Relaxed point defects in HfTi4N6 (C2/m)

Each is one defect in a periodic cell, named by the atoms that it adds and removes. Nearby atoms may have rearranged, and its site needn't be the most stable one. Unless it was free, the lattice is the bulk crystal's, which may come from another functional.

One N vacancy (Hf8N47Ti32), relaxed in r2SCAN:
87
Lattice="3.5511 0 -9.7716 -10.4761 0 0.0629 5.2381 9.0882 -0.0314" pbc="T T T"
Ti 6.134 6.083 -9.771
Ti -4.315 2.995 -9.715
Ti 0.896 3.005 -9.74
Ti 0.923 6.093 -9.746
N 7.073 7.47 -8.561
N -0.842 0 -8.524
N -3.429 1.613 -8.469
N 1.834 1.618 -8.529
N -0.807 2.946 -8.501
N 4.471 2.89 -8.529
N -3.459 4.539 -8.501
N 1.779 4.549 -8.532
N 4.432 6.142 -8.533
N -0.767 6.198 -8.497
N 1.809 7.475 -8.5
Ti 0.093 1.443 -7.352
Ti 2.707 5.993 -7.355
Ti 5.331 7.645 -7.384
Hf -7.776 0 -7.301
Hf -2.565 0 -7.279
Ti -2.531 3.095 -7.323
Ti 2.673 3.096 -7.336
Hf 0.057 4.52 -7.295
Hf -5.181 4.568 -7.264
Ti -2.565 5.992 -7.305
Ti -5.142 1.538 -7.189
Ti 0.096 7.551 -7.22
N -4.326 0 -6.106
N 0.99 0 -6.141
N -6.965 1.614 -6.08
N -1.743 1.619 -6.099
N -4.371 2.926 -6.074
N 0.893 2.92 -6.129
N -1.688 4.543 -6.091
N 3.55 4.545 -6.122
N -4.345 6.168 -6.098
N 0.867 6.162 -6.106
N -1.727 7.475 -6.111
N 3.495 7.47 -6.13
Ti 1.807 1.531 -4.929
Ti -0.852 2.97 -4.866
Ti -0.876 6.084 -4.86
Ti 4.386 6.119 -4.898
Ti -3.431 7.557 -4.898
Ti -3.457 1.526 -4.804
Ti -6.114 3.004 -4.829
Ti 1.781 7.562 -4.835
N 5.291 7.47 -3.672
N -7.852 0 -3.593
N -2.628 0 -3.638
N -5.197 1.616 -3.593
N 0.053 1.618 -3.641
N -2.563 2.93 -3.618
N 2.665 2.937 -3.641
N 0.007 4.535 -3.644
N -5.231 4.553 -3.612
N -2.573 6.151 -3.609
N 2.675 6.158 -3.649
N 0.041 7.472 -3.624
Hf 0.872 0 -2.456
Ti 0.939 3.096 -2.511
Hf 3.513 4.559 -2.451
Ti -4.299 5.992 -2.479
Hf -4.372 0 -2.392
Ti -6.953 1.449 -2.399
Ti -1.787 1.433 -2.405
Ti -4.359 3.098 -2.405
Hf -1.725 4.529 -2.419
Ti 0.879 5.99 -2.436
Ti -1.715 7.64 -2.431
Ti 3.451 7.655 -2.437
N -6.117 0 -1.181
N -0.814 0 -1.177
N -8.784 1.625 -1.183
N -3.525 1.611 -1.216
N -6.143 2.925 -1.201
N -0.917 2.931 -1.232
N -3.475 4.548 -1.214
N 1.763 4.54 -1.245
N -6.156 6.158 -1.201
N -0.905 6.163 -1.232
N -3.545 7.463 -1.215
N 1.713 7.477 -1.248
Ti -0.053 1.658 -0.082
Ti -5.291 7.43 -0.051
Ti -5.237 1.541 0.028
Ti 0.001 7.548 -0.004
